Relaxed structures: amorphous Ti39Hf31Zr19Nb11 oxide

A learned potential made each cell by melting and quenching, and DFT then relaxed it at 0 K.

A cell of the glass, with its volume free (Hf10Nb4O68Ti13Zr6), relaxed in r2SCAN+rVV10:
101
Lattice="10.7503 0 0 0 10.7503 0 0 0 10.7503" pbc="T T T"
Nb 6.845 3.099 0.052
O 8.071 5.737 0.084
O 1.136 0.169 0.159
O 2.276 6.969 0.152
Zr 5.324 0.013 0.381
Zr 2.364 9.279 0.476
Ti 10.442 0.98 0.574
O 4.367 8.824 0.617
O 1.899 3.05 0.843
O 6.958 1.312 0.952
O 8.462 3.365 0.994
Ti 3.677 3.65 1.027
O 5.621 4.056 1.059
O 0.444 8.553 1.086
Zr 4.306 6.894 1.229
Ti 9.488 8.64 1.533
Ti 8.856 5.068 1.628
O 4.18 1.84 1.732
O 0.074 4.781 1.684
O 9.281 10.528 1.656
O 3.176 5.215 1.859
Zr 1.009 6.645 1.964
O 6.233 9.945 2.068
O 0.128 1.719 2.235
O 9.598 6.944 2.218
Ti 7.745 0.438 2.43
O 2.648 7.928 2.418
O 2.932 10.418 2.369
Ti 0.805 3.264 2.622
O 5.598 7.135 2.779
O 7.707 5.085 2.948
O 8.274 1.898 3.283
Nb 3.517 1.236 3.398
O 2.422 2.907 3.566
O 8.052 9.722 3.714
O 0.488 8.678 3.77
Ti 2.297 9.195 3.848
O 1.096 6.118 3.95
Hf 6.045 8.94 3.88
O 5.174 0.509 4.018
O 10.418 3.462 4.145
O 5.054 3.859 4.142
Hf 6.147 5.527 4.091
O 2.077 0.241 4.512
O 4.131 8.797 4.575
Ti 9.117 2.42 4.852
O 6.835 7.37 4.96
Nb 0.265 7.262 5.195
O 4.231 6.086 5.29
O 10.192 0.985 5.411
Hf 3.572 4.126 5.441
O 9.711 5.841 5.547
O 7.609 1.34 5.557
O 3.639 1.941 5.57
O 2.016 8.178 5.62
Hf 8.594 10.264 5.629
O 7.268 4.952 5.684
O 9.408 8.358 5.793
O 6.561 9.809 5.83
Hf 5.68 0.91 5.965
Zr 1.524 1.619 6.029
O 1.607 3.83 5.977
Ti 3.69 7.697 6.134
Hf 8.067 6.835 6.438
O 9.083 3.21 6.696
Hf 0 4.59 6.988
O 0.735 6.601 7.033
O 6.022 2.595 7.057
O 1.604 0 7.187
O 4.047 9.089 7.288
O 4.128 4.174 7.37
Zr 7.29 4.093 7.534
O 8.653 10.672 7.631
O 0.442 2.483 7.714
O 6.344 6.139 7.672
O 4.775 0.645 7.76
O 3.4 6.668 7.858
O 8.93 5.479 8.024
O 8.208 8.011 8.208
Nb 3.109 10.409 8.257
Hf 9.461 1.67 8.432
O 2.828 1.888 8.368
Ti 4.647 2.554 8.44
Ti 4.869 5.651 8.603
O 1.106 4.803 8.761
Hf 1.649 6.875 8.936
O 8.014 2.788 9.095
O 2.05 8.889 9.128
O 5.971 4.098 9.157
Ti 8.133 9.651 9.214
Hf 1.64 3.059 9.534
Ti 8.839 6.737 9.532
O 6.497 10.023 9.677
O 10.547 6.879 9.799
O 9.259 0.245 9.928
O 3.547 3.888 9.925
O 5.397 1.866 9.997
O 3.506 0 10.118
O 10.52 2.392 10.1
O 5.02 6.399 10.208
O 8.592 8.443 10.705

A cell of the glass, with its volume free (Hf10Nb4O68Ti13Zr6), relaxed in r2SCAN+rVV10:
101
Lattice="10.6509 0 0 0 10.6509 0 0 0 10.6509" pbc="T T T"
O 2.51 4.273 0.028
Hf 4.66 10.547 0.035
O 7.928 4.082 0.288
O 7.011 6.714 0.303
O 10.065 2.761 0.364
O 2.657 6.899 0.458
O 4.593 8.387 0.507
O 3.343 1.62 0.599
O 6.139 0.914 0.832
O 9.248 0.05 1.017
Nb 3.903 3.512 1.067
O 0.269 5.027 1.07
O 1.132 0.303 1.154
O 5.317 4.757 1.499
Ti 9.184 3.78 1.629
Ti 10.572 6.702 1.831
Ti 3.238 8.182 1.756
Ti 7.521 7.377 1.876
O 9.351 8.09 1.976
O 6.943 9.064 1.974
O 3.577 10.096 2
Hf 7.501 0.326 2.078
O 1.356 8.251 2.184
Nb 2.547 1.1 2.364
O 1.689 2.825 2.415
O 8.943 5.708 2.445
Zr 10.533 9.807 2.365
O 8.413 2.288 2.528
O 4.33 2.34 2.607
O 3.127 4.713 2.744
O 6.491 6.647 3.323
O 3.588 7.229 3.27
O 10.111 3.795 3.489
Hf 4.921 5.371 3.512
O 0.841 6.088 3.537
O 0.841 0.582 3.566
O 9.029 10.562 3.625
Nb 1.547 4.175 3.822
O 6.31 0.525 3.97
Zr 9.589 1.831 4.24
O 3.052 1.316 4.324
Ti 1.933 7.705 4.28
O 0.28 8.737 4.331
O 5.812 3.759 4.359
Zr 4.96 1.95 4.517
Ti 9.48 5.439 4.535
O 2.611 9.43 4.674
O 9.067 7.144 4.821
O 7.653 8.937 4.942
O 0.766 2.539 5.144
O 2.668 4.246 5.282
O 5.295 8.478 5.313
Hf 6.96 7.047 5.39
Ti 9.507 9.038 5.362
Hf 1.613 0.604 5.547
O 7.898 5.091 5.456
Ti 6.255 10.043 5.477
O 8.106 2.188 5.574
O 5.167 5.924 5.557
O 0.132 5.019 5.737
O 2.634 7.12 5.812
O 10.145 0.327 5.953
O 4.613 0.032 6.078
Ti 3.663 9.055 6.195
O 5.196 2.458 6.503
Hf 6.827 3.773 6.585
Zr 1.051 3.683 6.964
O 10.008 8.418 6.953
O 2.352 1.913 7.114
O 2.126 9.992 7.101
O 7.373 10.246 7.09
Zr 3.959 6.027 7.22
Hf 8.718 1.13 7.307
O 9.992 2.771 7.442
O 6.867 7.411 7.358
O 4.003 8.06 7.725
O 5.355 4.534 7.788
O 7.417 2.509 8.044
O 2.749 4.46 7.959
Hf 4.096 2.841 8.142
O 7.773 4.882 8.466
Ti 7.184 8.837 8.454
Ti 2.236 0.371 8.707
O 1.784 7.01 8.747
O 4.051 0.981 8.932
O 0.123 4.658 8.889
Hf 10.606 8.29 8.854
Hf 9.012 3.432 9.212
O 9.097 1.246 9.269
O 4.631 6.299 9.288
O 8.716 8.635 9.342
O 0.452 10.107 9.261
O 1.286 1.755 9.44
O 5.864 9.554 9.36
Ti 3.573 7.789 9.656
O 2.902 9.589 9.785
Zr 6.29 5.123 9.899
O 4.922 3.425 10.016
Nb 1.297 5.565 10.067
Ti 10.55 0.97 10.432
O 0.045 7.116 10.578

A cell of the glass, with its volume free (Hf10Nb4O66Ti12Zr6), relaxed in r2SCAN+rVV10:
98
Lattice="10.4432 0 0 0 10.4432 0 0 0 10.4432" pbc="T T T"
O 4.468 1.663 0.041
Ti 0.221 4.582 0.247
O 2.14 8.107 0.334
O 10.137 9.064 0.628
Ti 7.563 3.324 0.744
O 4.67 9.501 0.694
Ti 5.984 5.977 1.009
O 7.465 9.779 1.126
Hf 0.497 0.734 1.181
Zr 5.84 0.714 1.216
Hf 3.314 2.929 1.231
Zr 2.957 6.135 1.267
O 0.018 6.604 1.255
O 4.309 4.585 1.589
O 9.531 4.17 1.749
O 1.715 4.458 1.742
O 7.096 4.742 1.933
O 7.19 7.154 1.87
O 7.134 2.194 2.147
O 1.776 2 2.206
O 4.679 6.896 2.274
O 9.754 1.702 2.464
Ti 0.388 8.152 2.493
O 4.414 1.777 2.593
Hf 8.663 5.898 2.632
O 1.196 9.825 2.577
O 2.039 7.14 2.829
Ti 7.537 9.021 2.874
O 9.115 7.867 3.022
O 6.19 0.159 3.21
Hf 0.445 3.294 3.165
O 3.779 9.21 3.324
O 0.132 5.431 3.737
O 8.691 10.139 3.693
Zr 8.073 1.568 3.804
Ti 4.582 7.741 3.877
O 6.383 8.212 4.147
Nb 4.969 1.333 4.408
O 9.08 3.199 4.439
Ti 1.68 6.342 4.525
O 0.6 8.21 4.491
Hf 2.146 9.657 4.504
O 3.041 5.174 4.556
O 8.115 5.761 4.565
O 5.891 3.149 4.72
O 1.317 1.019 4.898
O 5.368 6.061 5.033
O 3.499 2.693 5.052
O 0.959 3.585 5.189
O 3.094 7.784 5.29
O 3.933 0.186 5.358
Nb 4.623 4.362 5.431
O 6.763 0.854 5.457
Hf 9.692 4.829 5.66
Hf 7.095 7.064 5.814
Ti 1.889 2.248 6.031
O 0.722 6.296 6.122
O 8.304 8.745 6.176
O 1.463 9.313 6.54
Hf 10.188 8.078 6.65
O 5.687 8.476 6.705
O 8.808 6.363 6.914
Nb 6.699 10.117 7.02
Ti 2.824 8.143 7.196
O 4.556 4.078 7.293
O 9.43 3.922 7.385
O 6.401 6.066 7.476
O 3.097 1.724 7.576
O 1.823 3.975 7.635
O 3.667 6.537 7.636
O 0.51 1.753 7.657
O 5.569 0.854 7.837
O 8.32 0.393 7.89
O 7.188 3.205 7.936
O 1.332 7.579 8.21
Hf 9.023 2.216 8.425
Ti 2.937 4.978 8.476
Zr 7.941 5.146 8.509
O 3.792 8.982 8.557
Zr 5.519 7.444 8.704
O 9.565 8.459 8.683
Ti 1.895 2.092 8.796
Zr 5.366 2.645 8.802
O 6.753 9.11 8.892
O 9.787 5.89 9.453
O 3.426 3.563 9.599
Hf 8.457 9.788 9.792
O 8.904 3.685 9.905
O 1.78 5.678 9.937
O 7.015 6.56 9.876
Nb 0.363 7.486 9.879
O 2.019 0.558 10.126
O 9.603 0.992 10.066
O 7.01 1.691 10.122
O 6.265 4.167 10.127
O 4.462 6.469 10.2
Ti 3.204 9.522 10.217
O 0.92 2.959 10.276

A cell of the glass, with its volume free (Hf11Nb2O67Ti13Zr7), relaxed in r2SCAN+rVV10:
100
Lattice="10.6284 0 0 0 10.6284 0 0 0 10.6284" pbc="T T T"
O 3.827 1.868 0.112
Zr 0.029 0.48 0.425
O 6.077 5.565 0.384
O 6.627 3.057 0.479
O 6.182 0.257 0.573
Ti 7.564 1.464 0.63
O 1.292 2.435 0.614
O 8.84 4.581 0.795
O 8.704 10.32 0.901
Hf 9.199 8.244 0.964
O 3.526 4.508 1.208
O 7.104 8.199 1.228
O 9.474 2.143 1.274
Zr 3.723 10.606 1.286
Ti 5.436 3.949 1.541
O 0.535 4.705 1.5
O 4.683 7.144 1.769
O 0.271 7.948 1.859
Ti 6.472 6.673 2.126
O 2.511 9.261 2.337
O 0.155 0.311 2.516
Ti 9.518 4.994 2.52
O 8.614 6.54 2.504
Zr 7.027 9.836 2.496
O 3 1.231 2.572
O 7.508 1.253 2.583
O 5.017 9.741 2.674
O 5.171 2.691 2.848
O 6.464 4.779 2.791
Ti 1.942 4.918 2.918
O 8.873 8.966 3.148
Ti 9.641 1.614 3.291
O 2.782 6.361 3.356
Hf 0.582 9.075 3.436
Zr 3.759 8.176 3.46
O 8.811 3.544 3.556
O 6.571 7.483 3.738
O 0.263 5.119 3.866
Hf 6.853 2.747 4.04
O 2.628 3.738 4.023
Hf 3.619 2.037 4.196
O 0.218 2.25 4.467
Nb 8.396 7.602 4.654
O 10.313 7.584 4.71
O 2.061 8.446 4.708
O 7.12 9.756 4.69
O 8.408 1.389 4.78
O 5.447 1.273 4.917
O 10.454 10.27 5.143
O 4.629 8.741 5.243
O 8.433 5.775 5.279
O 2.71 0.803 5.416
Zr 10.142 4.009 5.511
O 6.306 3.78 5.56
Ti 5.672 10.246 5.745
Ti 8.59 10.538 5.894
Zr 1.313 7.303 6.223
Hf 0.977 0.945 6.263
O 5.846 6.375 6.266
O 8.466 8.503 6.369
Ti 7.024 5.125 6.553
O 0.485 5.409 6.648
O 8.668 3.343 6.721
O 3.795 3.585 6.661
O 0.87 2.934 6.766
O 2.927 6.101 6.771
O 7.128 0.332 6.95
Hf 4.459 7.598 7.11
O 9.677 0.754 7.245
O 2.621 8.434 7.43
O 5.3 9.448 7.441
Hf 2.067 4.396 7.593
O 0.209 8.018 7.797
O 1.822 0.165 8.009
O 7.997 6.15 7.96
Ti 4.731 3.305 8.097
O 4.903 1.43 8.233
Ti 8.895 2.162 8.182
O 6.369 4.218 8.282
Hf 8.897 7.897 8.38
O 2.689 2.604 8.687
Ti 3.231 0.834 9.039
O 5.032 7.169 8.963
Hf 6.198 10.462 8.967
O 9.072 3.846 9.147
Hf 1.597 8.886 9.131
O 7.619 9.139 9.104
O 3.776 4.636 9.234
O 7.62 1.409 9.307
O 10.282 1.819 9.501
O 1.141 4.418 9.518
Hf 7.642 5.173 9.734
O 4.249 10.04 9.759
O 10.35 9.191 10.013
O 8.863 6.833 10.163
O 2.412 7.425 10.165
Ti 2.727 3.307 10.519
Zr 4.073 6.413 10.46
O 1.97 10.512 10.536
Nb 10.391 3.611 10.596

A cell of the glass, with its volume free (Hf10Nb4O68Ti13Zr6), relaxed in r2SCAN+rVV10:
101
Lattice="10.6888 0 0 0 10.6888 0 0 0 10.6888" pbc="T T T"
O 6.658 3.653 0.071
O 3.451 1.024 0.234
O 0.622 7.669 0.191
Zr 5.371 2.055 0.358
O 6.933 0.706 0.45
O 6.217 7.248 0.655
O 8.802 7.292 0.869
Nb 7.496 5.76 0.972
O 3.932 3.587 1.079
O 1.075 9.848 1.086
Zr 3.165 9.916 1.21
Ti 2.354 2.672 1.288
Hf 1.983 5.963 1.324
Zr 7.144 9.142 1.375
O 5.122 9.281 1.647
O 9.108 9.71 1.821
O 9.784 2.654 1.918
Hf 10.469 8.183 1.952
O 1.463 4.083 2.101
O 2.795 7.863 2.107
O 6.002 5.4 2.211
O 8.604 5.049 2.261
O 5.199 2.031 2.411
Zr 4.976 7.228 2.365
O 0.267 6.263 2.47
Hf 9.126 0.931 2.632
O 2.302 1.566 2.622
Ti 10.273 4.3 2.604
O 3.619 5.653 2.623
Ti 4.836 4.04 2.826
O 7.051 7.87 3.03
O 7.053 10.558 3.149
O 3.256 10.134 3.198
O 10.673 0.471 3.617
O 6.643 3.552 3.694
O 0.617 8.601 3.778
Hf 6.201 1.547 4.089
Hf 2.672 8.444 4.135
Ti 2.79 0.981 4.33
O 4.781 8.169 4.266
O 8.33 1.69 4.361
O 4 3.789 4.377
O 9.91 3.981 4.38
Hf 6.727 8.987 4.677
Ti 7.952 3.898 4.996
Ti 10.649 9.93 5.002
O 4.464 1.131 5.08
O 1.734 2.141 5.138
O 8.894 9.26 5.077
O 2.085 10.107 5.313
O 7.632 5.502 5.555
O 6.656 0.137 5.764
O 1.589 4.765 5.777
O 6.624 2.56 5.948
O 2.25 7.53 5.867
Hf 0.316 3.106 6.035
O 10.19 1.059 6.055
Ti 3.58 4.427 6.103
O 5.022 5.61 6.213
O 10.247 6.995 6.272
Nb 8.345 1.241 6.377
O 7.066 8.012 6.412
O 8.96 3.142 6.579
Ti 1.177 6.291 6.823
O 0.194 9.359 6.77
O 3.856 2.953 7.027
Ti 6.554 6.123 7.02
Hf 5.273 1.399 7.145
Nb 9.093 8.298 7.051
Zr 2.258 9.364 7.29
O 3.42 0.415 7.427
O 8.525 10.308 7.517
O 4.033 8.459 7.641
O 2.89 5.388 7.736
O 1.186 2.756 7.871
O 6.842 4.574 7.969
O 0.062 5.232 8.15
O 8.395 6.887 8.108
O 7.334 1.821 8.249
O 1.683 7.54 8.358
O 5.841 10.423 8.354
O 5.494 6.843 8.653
Hf 2.714 1.677 8.82
Ti 3.396 6.739 8.751
O 9.917 8.567 8.944
O 1.617 10.508 9.032
O 4.736 2.098 9.089
Nb 5.413 8.72 9.082
Ti 7.67 3.635 9.193
Ti 0.312 3.733 9.34
Hf 7.878 0.177 9.371
O 9.41 2.969 9.412
Zr 9.954 6.596 9.638
O 7.214 9.048 9.939
O 8.387 5.26 10.045
Ti 0.316 9.727 10.044
O 3.923 8.872 10.146
O 9.71 0.251 10.161
O 1.524 2.6 10.308
O 3.173 6.163 10.418
O 0.43 5.087 10.653

A cell of the glass, with its volume free (Hf10Nb4O68Ti13Zr6), relaxed in r2SCAN+rVV10:
101
Lattice="10.656 0 0 0 10.656 0 0 0 10.656" pbc="T T T"
O 3.08 1.231 0.008
O 6.746 0.922 0.415
O 6.129 6.222 0.516
O 5.514 3.488 0.552
O 1.051 6.994 0.597
Zr 9.787 2.69 0.801
O 1.238 9.491 0.801
O 7.938 3.757 1.146
Ti 2.509 8.079 1.109
Zr 10.109 8.222 1.131
O 0.97 1.706 1.199
Hf 1.476 5.092 1.376
O 8.318 9.501 1.482
Hf 4.725 5.155 1.61
Ti 2.772 1.877 1.753
Hf 6.834 7.793 1.822
O 4.769 1.499 1.866
O 8.79 6.809 1.925
O 2.849 3.673 1.995
O 5.38 9.201 1.999
O 10.455 4.117 2.147
O 3.087 6.386 2.055
O 8.64 1.645 2.194
Zr 6.614 2.459 2.268
O 2.635 8.602 2.899
O 5.636 6.607 2.957
O 10.4 9.124 2.984
Ti 4.797 10.484 3.015
O 2.878 0.545 3.07
O 5.518 4.057 3.088
O 0.771 6.192 3.127
Zr 8.889 10.578 3.237
Hf 9.519 5.475 3.374
O 6.578 0.496 3.52
O 0.097 0.9 3.51
O 7.808 8.661 3.77
Zr 1.404 9.998 3.859
O 7.648 5.143 4.134
Hf 2.451 6.896 4.117
O 3.451 5.043 4.341
O 7.116 2.644 4.358
Hf 5.558 5.583 4.723
O 4.62 9.775 4.669
O 9.771 3.829 4.753
O 8.786 0.797 5.125
O 9.464 6.733 5.14
Zr 0.098 1.991 5.194
O 1.864 2.904 5.173
O 1.551 8.424 5.247
O 4.141 7.162 5.275
Ti 8.005 3.773 5.392
Nb 6.827 0.875 5.523
Ti 8.095 8.162 5.466
O 6.497 7.207 5.635
O 1.255 0.306 5.737
Ti 2.591 4.358 5.83
O 1.461 5.869 5.757
Ti 5.076 8.564 5.993
O 6.79 9.72 6.073
O 5.244 1.625 6.201
O 9.47 9.178 6.23
O 6.603 4.581 6.313
Ti 10.6 6.52 6.59
O 4.177 4.425 6.767
O 7.63 2.227 6.875
O 3.557 9.274 6.981
Hf 1.488 9.484 7.044
O 10.192 2.432 7.118
Hf 5.696 3.127 7.467
O 10.016 5.137 7.513
O 8.139 7.603 7.758
O 0.371 7.892 7.787
O 1.925 4.329 7.918
O 5.499 8.14 7.975
Ti 9.303 8.943 8.102
O 10.642 10.572 8.237
O 3.263 6.84 8.424
Nb 9.253 1.455 8.46
O 8.073 10.528 8.514
Ti 0.275 3.926 8.655
Nb 3.579 5.135 8.755
O 5.597 5.14 8.84
O 4.184 2.81 8.888
Nb 4.169 9.193 8.9
O 2.32 9.918 8.92
Hf 6.741 6.914 9.147
O 5.044 0.103 9.216
O 6.618 2.563 9.179
O 0.551 2.146 9.267
O 8.995 3.121 9.479
O 8.092 5.519 9.526
O 9.47 8.729 9.979
Hf 1.169 0.437 10.136
Ti 4.973 1.813 10.205
Ti 7.171 4.125 10.155
O 9.503 0.746 10.427
O 0.461 4.452 10.367
O 6.814 8.544 10.398
Ti 7.761 10.242 10.483
O 3.241 5.081 10.593
O 3.835 8.375 10.593
